Relaxed structures from a DFT study of interstitial H near the interface of SiO2 on Si(001) (model 2)

They can include metastable forms and reference structures, such as a clean host or a free molecule. Learned potentials proposed many of the starting structures, and made any amorphous part.

A periodic cell (H13O168Si334, charge -1), relaxed in HSE06:
515
Lattice="12.1738 12.1738 0 -12.1738 12.1738 0 0.0833 -0.0539 29.9199" pbc="T T T"
H -3.898 10.857 0.047
H -0.057 8.126 0.051
H -0.045 20.361 0.096
Si -3.089 19.143 0.24
Si -3.157 7.046 0.259
O -4.295 8.14 0.637
Si 7.029 10.752 0.556
Si 4.102 5.223 0.683
O 7.857 7.935 0.7
Si 4.078 17.436 0.686
Si -6.474 10.355 0.849
Si -11.24 12.569 0.84
Si 1.009 12.589 0.835
O -3.539 17.758 0.941
Si -2.15 3.072 1.104
O -3.698 5.745 1.061
O 3.844 6.766 1.095
Si -1.019 7.76 1.105
H -8.639 13.44 1.054
Si -2.14 15.185 1.094
O 3.838 18.974 1.098
Si -1.003 19.948 1.136
Si 0.014 4.104 1.24
O -10.146 11.414 1.185
O 2.12 11.439 1.176
H 3.533 13.411 1.169
Si -7.233 13.89 1.246
Si -0.001 16.272 1.233
Si -1.148 11.647 1.285
Si 10.898 11.661 1.288
Si 4.918 13.939 1.26
Si -4.965 8.928 1.939
O 2.992 9.089 1.914
Si 7.311 8.847 1.964
O 2.803 21.206 1.988
Si 6.153 12.227 2.237
Si -3.443 16.773 2.248
Si 1.124 2.332 2.308
Si -3.478 4.656 2.258
Si -6.148 12.136 2.302
Si 1.139 14.521 2.304
Si 3.531 7.634 2.438
Si -7.435 15.898 2.373
Si 4.729 15.946 2.388
Si -0.136 6.073 2.482
Si -1.169 9.655 2.485
Si -9.673 10.557 2.494
Si 2.536 10.556 2.483
Si -2.258 13.301 2.452
Si 9.906 13.366 2.491
Si -0.126 18.24 2.493
Si 3.52 19.818 2.461
Si -1.189 21.849 2.507
Si -6.594 7.987 3.536
Si 5.582 7.995 3.52
Si -5.445 16.437 3.539
Si -3.172 9.209 3.587
Si 9.02 9.195 3.643
Si 4.367 11.491 3.641
Si -4.269 12.8 3.592
Si 6.72 16.456 3.571
Si 2.953 2.991 3.693
Si 1.78 6.676 3.725
Si -7.897 11.515 3.714
Si 7.93 12.842 3.655
Si 2.952 15.184 3.696
Si 1.788 18.828 3.742
Si -1.911 5.468 3.843
Si 0.643 10.222 3.84
Si -1.91 17.631 3.838
Si -0.535 1.818 3.887
Si -0.542 13.978 3.855
Si 0.622 22.415 3.866
Si -6.079 6.126 4.935
Si 6.125 6.115 4.901
Si -2.556 7.379 5.031
Si -7.263 9.701 5.039
Si 4.938 9.704 5.034
Si -3.688 10.995 5.011
Si 8.482 10.999 5.036
Si -8.553 13.346 5.047
Si 3.672 13.337 4.984
Si -4.868 14.622 4.966
Si 7.295 14.654 5.006
Si 2.381 4.829 5.053
Si 0.037 12.107 5.126
Si 2.376 16.996 5.084
Si -2.546 19.525 5.057
Si -1.211 3.66 5.168
Si 1.213 8.43 5.184
Si -1.215 15.815 5.157
Si 1.206 20.6 5.182
Si 0.023 24.29 5.157
Si 4.283 5.473 6.308
Si -6.692 14.003 6.349
Si 4.273 17.639 6.34
Si -4.327 6.71 6.405
Si -0.695 7.889 6.432
Si 3.097 9.089 6.413
Si -5.482 10.36 6.399
Si 6.698 10.356 6.419
Si -1.852 11.537 6.399
Si 10.318 11.544 6.425
Si 1.881 12.736 6.417
Si 5.476 14.002 6.363
Si -3.082 15.195 6.417
Si 9.102 15.211 6.434
Si -4.328 18.872 6.411
Si -0.685 20.059 6.443
Si 3.084 21.26 6.423
Si 0.608 4.272 6.496
Si -10.326 12.754 6.469
Si 0.596 16.428 6.499
Si 3.675 7.265 7.746
Si -6.086 12.184 7.734
Si 6.085 12.184 7.746
Si -7.292 15.831 7.714
Si 4.87 15.825 7.735
Si 1.223 2.412 7.804
Si -3.679 4.882 7.764
Si -0.042 6.095 7.816
Si -4.905 8.536 7.766
Si 7.274 8.525 7.774
Si -1.247 9.731 7.779
Si -9.709 10.918 7.786
Si 2.473 10.919 7.772
Si -2.444 13.363 7.757
Si 9.724 13.374 7.774
Si 1.24 14.563 7.779
Si -3.68 17.038 7.76
Si -0.045 18.257 7.821
Si 3.663 19.44 7.761
Si -1.246 21.901 7.789
Si -0.611 1.785 9.137
Si 3.065 3.039 9.117
Si 1.826 6.714 9.117
Si -6.718 7.918 9.131
Si 5.458 7.913 9.132
Si -3.076 9.121 9.121
Si 9.101 9.115 9.13
Si 0.612 10.33 9.109
Si -7.89 11.573 9.116
Si 4.28 11.57 9.12
Si -4.261 12.755 9.105
Si 7.909 12.759 9.116
Si -0.601 13.944 9.118
Si 3.056 15.203 9.124
Si -5.492 16.423 9.124
Si 6.684 16.425 9.126
Si 1.818 18.882 9.127
Si 0.609 22.504 9.123
Si -1.862 5.463 9.155
Si -1.867 17.629 9.154
Si -1.243 3.606 10.471
Si 2.439 4.876 10.452
Si -6.08 6.102 10.472
Si 6.096 6.097 10.473
Si -2.454 7.32 10.485
Si 1.221 8.535 10.499
Si -7.31 9.759 10.484
Si 4.863 9.754 10.484
Si -3.655 10.946 10.485
Si 8.52 10.944 10.488
Si 0.013 12.128 10.506
Si -8.511 13.376 10.488
Si 3.658 13.372 10.494
Si -4.891 14.56 10.458
Si 7.281 14.565 10.465
Si -1.236 15.768 10.458
Si 2.432 17.044 10.457
Si -2.454 19.486 10.489
Si 1.216 20.705 10.508
Si 0.011 24.307 10.512
Si 0.598 4.252 11.779
Si 4.27 5.482 11.81
Si -4.269 6.732 11.845
Si -0.633 7.939 11.844
Si -5.486 10.37 11.834
Si 6.688 10.367 11.832
Si -3.062 15.128 11.803
Si 9.107 15.135 11.813
Si 0.593 16.42 11.782
Si 4.267 17.657 11.807
Si -4.269 18.901 11.848
Si -9.135 9.189 11.858
Si 3.038 9.186 11.858
Si -1.817 11.496 11.863
Si 10.356 11.5 11.868
Si -10.32 12.739 11.868
Si 1.85 12.733 11.87
Si -6.692 13.962 11.86
Si 5.478 13.964 11.86
Si -0.636 20.109 11.851
Si 1.245 2.443 13.124
Si -3.679 4.826 13.082
Si -0.053 6.071 13.117
Si 3.685 7.336 13.129
Si 1.242 14.612 13.126
Si -3.675 16.992 13.078
Si -0.056 18.24 13.122
Si 3.685 19.512 13.128
Si -4.828 8.604 13.207
Si 7.347 8.601 13.206
Si -2.468 13.303 13.197
Si 9.706 13.308 13.201
Si -7.271 15.83 13.162
Si 4.899 15.833 13.16
Si -1.195 9.719 13.314
Si -9.747 10.945 13.34
Si 2.426 10.941 13.34
Si -6.145 12.125 13.257
Si 6.027 12.124 13.251
Si -1.195 21.894 13.315
Si -0.578 1.794 14.431
Si -1.903 5.422 14.448
Si 1.798 6.74 14.364
Si -0.581 13.961 14.431
Si 1.799 18.915 14.361
Si 3.079 3.038 14.479
Si -6.66 7.961 14.496
Si 5.515 7.959 14.494
Si 3.078 15.211 14.477
Si -5.431 16.433 14.514
Si 6.736 16.441 14.512
Si -1.906 17.59 14.45
Si -4.304 12.685 14.585
Si 7.864 12.689 14.58
Si -3.042 9.164 14.688
Si 9.132 9.163 14.685
Si -7.912 11.5 14.743
Si 4.264 11.496 14.737
Si 0.599 10.342 14.757
Si 0.599 22.52 14.757
Si 2.544 4.982 15.665
Si 2.546 17.157 15.662
Si -1.203 3.595 15.758
Si -5.819 6.205 15.792
Si -2.774 7.11 15.845
Si -4.773 14.608 15.836
Si 7.394 14.615 15.829
Si -1.204 15.763 15.758
Si -5.816 18.375 15.788
Si -2.774 19.283 15.844
Si -8.515 13.463 15.945
Si 3.663 13.459 15.937
Si -0.022 0.15 15.998
Si 1.158 8.344 15.961
Si -0.023 12.318 15.997
Si 1.158 20.519 15.959
Si -7.316 9.566 16.104
Si 4.858 9.564 16.101
Si -3.685 10.98 16.142
Si 8.485 10.982 16.131
O -4.306 6.654 16.41
O -4.306 18.828 16.41
Si 0.612 4.482 16.923
Si 0.615 16.653 16.913
Si 4.229 6.033 16.992
Si 4.226 18.209 16.997
Si -0.693 7.281 17.106
Si -0.691 19.451 17.102
Si -2.066 12.44 17.228
Si 10.095 12.454 17.206
Si -6.612 14.161 17.175
Si 5.559 14.164 17.171
Si -2.821 14.765 17.166
Si 9.344 14.775 17.157
Si 3.211 8.212 17.272
Si -10.386 13.104 17.332
Si 1.794 13.097 17.32
Si 3.209 20.39 17.275
Si -5.427 9.962 17.529
Si 6.75 9.96 17.519
O -0.061 5.846 17.562
O -0.059 18.014 17.555
O -6.848 15.517 18.042
O 5.313 15.513 18.044
H -10.01 11.979 18.222
H 2.162 11.974 18.216
O -6.173 13.024 18.238
O 6.011 13.026 18.228
Si 1.468 3.024 18.499
O -0.843 8.054 18.517
Si 1.469 15.187 18.481
O -0.838 20.218 18.517
O -3.056 3.358 18.62
O -3.043 15.529 18.626
Si 4.285 4.412 18.665
Si 4.275 16.584 18.669
O 3 8.486 18.883
O 2.997 20.673 18.885
O 2.909 3.618 18.996
Si -6.153 11.612 19.005
Si 6.025 11.612 18.989
O 2.897 15.793 19.003
O 9.972 10.167 19.123
O -2.219 10.156 19.164
Si -4.886 8.408 19.345
Si 7.286 8.412 19.34
O -3.335 7.866 19.433
Si -1.662 11.655 19.387
Si 10.505 11.673 19.357
O -3.334 20.055 19.421
O -5.91 7.138 19.488
O 6.272 7.136 19.494
Si -1.91 20.821 19.533
Si -1.912 8.634 19.552
O -7.632 11.372 19.627
O 4.538 11.359 19.588
O 0.517 2.991 19.81
O -0.096 11.703 19.848
O 0.492 15.12 19.77
O -0.097 23.929 19.796
O 4.893 4.945 20.063
O 4.888 17.119 20.065
O -5.096 11.701 20.232
O 7.07 11.704 20.226
Si -3.256 15.374 20.227
Si 8.913 15.378 20.222
Si 2.955 8.311 20.493
H 7.056 9.235 20.549
O -4.266 14.151 20.501
O 7.905 14.153 20.504
Si 2.949 20.491 20.495
Si 5.403 6.361 20.641
H -5.114 9.228 20.555
O -2.517 12.237 20.633
O 9.651 12.232 20.616
Si 5.397 18.539 20.636
O -9.833 12.191 20.806
O 2.351 12.195 20.783
O -1.841 2.871 20.905
Si 3.674 11.262 20.944
O -1.84 15.039 20.921
O -3.9 4.496 20.965
O 4.095 7.261 20.992
O 1.464 7.892 20.956
O -1.175 8.634 20.977
Si -8.506 11.264 20.976
Si -4.042 12.635 21.01
Si 8.13 12.634 21.002
O -3.894 16.667 20.968
O 4.086 19.435 20.987
O 1.455 20.08 20.954
O -1.183 20.839 20.963
Si -11.418 12.123 21.135
Si -0.265 2.771 21.194
O -8.919 9.728 21.199
O 3.259 9.729 21.185
Si 0.777 12.114 21.162
Si -0.259 14.933 21.175
Si 0.049 7.905 21.743
Si 0.032 20.092 21.725
O 0.197 1.329 21.75
O 0.209 13.501 21.752
O -0.455 18.56 21.814
O -5.835 5.996 21.909
O -0.434 6.375 21.87
O -5.834 18.156 21.915
O -7.609 11.701 22.236
O 4.592 11.714 22.184
O 0.582 23.142 22.218
O 0.078 3.845 22.328
O 0.669 10.992 22.289
O 0.118 16.036 22.27
Si -4.8 16.955 22.296
Si 7.376 16.974 22.294
H 7.952 12.493 22.448
H -4.226 12.495 22.455
O -5.555 15.582 22.729
O 6.617 15.611 22.747
Si -0.156 17.462 22.945
Si -0.148 5.28 23.007
O 0.149 8.651 23.184
O 0.109 20.828 23.176
Si 0.002 22.412 23.516
O -3.879 5.244 23.559
Si 0.073 10.228 23.561
O -3.896 17.386 23.575
O 1.206 5.725 23.739
Si 4.634 12.176 23.725
O -7.151 13.732 23.744
O 4.998 13.742 23.705
O 1.173 17.937 23.703
O -1.446 10.758 23.768
O 10.663 10.755 23.759
Si -7.538 12.171 23.775
O -1.34 17.479 24.023
O -1.327 5.32 24.096
Si -5.993 14.792 24.075
Si 6.114 14.832 24.076
O -9 11.944 24.43
O 3.183 11.882 24.366
Si -2.745 4.825 24.647
O -6.44 11.373 24.631
O 5.733 11.393 24.59
Si -2.729 16.982 24.633
O -2.632 3.212 24.771
O 8.202 10.637 24.777
O -4.764 13.986 24.764
O 7.327 14.063 24.837
O -2.595 15.375 24.782
O 0.906 22.79 24.803
O 0.999 10.525 24.865
O -3.933 10.672 24.875
O 3.331 5.107 24.98
O 5.659 6.322 24.994
O -5.791 8.888 25.004
O 6.322 8.875 24.953
Si -2.396 11.11 25.034
Si 9.713 11.115 25.016
O 5.443 15.923 25.042
O 5.639 18.528 24.956
O -6.565 15.885 25.098
O 3.236 17.462 25.054
Si 1.758 5.325 25.188
O -2.43 12.728 25.222
O 9.646 12.731 25.209
Si 1.643 17.572 25.189
Si 6.724 10.387 25.346
Si -5.425 10.407 25.424
Si -9.83 11.001 25.436
Si -3.295 14.082 25.445
Si 4.824 5.036 25.526
Si 2.436 10.985 25.473
Si 8.827 14.111 25.453
Si 4.749 17.289 25.5
O 1.047 3.926 25.626
O 1.003 16.129 25.596
O -9.018 9.644 25.751
Si -6.142 7.607 25.902
Si 6.08 7.594 25.891
O 3.315 9.692 25.894
O -3.021 5.506 26.093
O -2.952 17.68 26.078
O 1.45 6.545 26.201
O -1.745 10.181 26.182
O 10.308 10.217 26.216
O 1.182 18.761 26.184
O -9.245 14.642 26.585
O 2.956 14.698 26.576
O -4.747 19.471 26.73
Si 1.377 2.86 26.8
O -4.868 7.236 26.82
O -10.038 11.773 26.845
O 2.28 11.829 26.837
O 0.515 13.724 26.839
Si 1.408 15.096 26.781
O 0.428 1.523 26.865
O -7.407 7.911 26.853
O 4.888 7.9 26.933
O -5.542 10.572 27.04
O 6.657 10.561 26.972
H -8.836 13.892 27.017
O -3.428 14.362 27.026
O 8.763 14.392 27.037
O 4.796 5.097 27.134
O 4.768 17.333 27.113
Si -8.551 8.991 27.168
H 3.648 14.817 27.232
Si -3.926 6.034 27.334
Si 3.763 8.985 27.291
Si -3.853 18.253 27.298
O -0.036 8.433 27.368
Si -0.866 9.827 27.477
O -0.235 20.643 27.486
Si 1.191 7.367 27.567
Si 1.018 19.581 27.57
Si -1.083 22.035 27.573
Si -11.285 12.361 27.691
Si 1.019 12.402 27.662
O 0.036 11.134 27.776
O 7.312 16.965 27.814
O -4.816 17.063 27.816
O 2.35 20.452 27.859
O -0.153 23.327 27.87
O 2.492 8.254 27.957
O -7.922 10.129 28.104
O 5.414 15.091 28.119
O 1.134 15.882 28.148
O 1.116 3.653 28.168
O -6.496 15.076 28.166
Si -6.333 16.672 28.198
Si 5.768 16.681 28.18
O 4.437 10.046 28.322
O -6.804 12.487 28.26
O 5.495 12.469 28.295
Si -6.486 10.872 28.388
Si 5.839 10.874 28.366
O -2.529 12.363 28.419
O 9.297 12.349 28.535
Si -3.222 13.82 28.522
O -2.981 18.821 28.544
O -3.059 6.594 28.584
Si 8.869 13.908 28.558
O 0.949 6.244 28.718
O -1.919 9.744 28.703
O 0.872 18.45 28.734
O -2.204 21.978 28.759
Si -6.229 13.767 29.078
Si 5.853 13.846 29.074
O -10.893 12.864 29.179
O 1.348 12.889 29.173
Si 1.315 4.757 29.309
O -4.626 13.623 29.284
O 7.446 13.99 29.31
Si 1.282 16.97 29.311
O -2.325 2.684 29.417
O -2.375 14.877 29.407
Si -2.458 11.098 29.465
Si 9.388 11.106 29.609
O -6.687 17.308 29.633
O 5.455 17.31 29.622
O 2.876 4.691 29.775
O 2.847 16.917 29.777
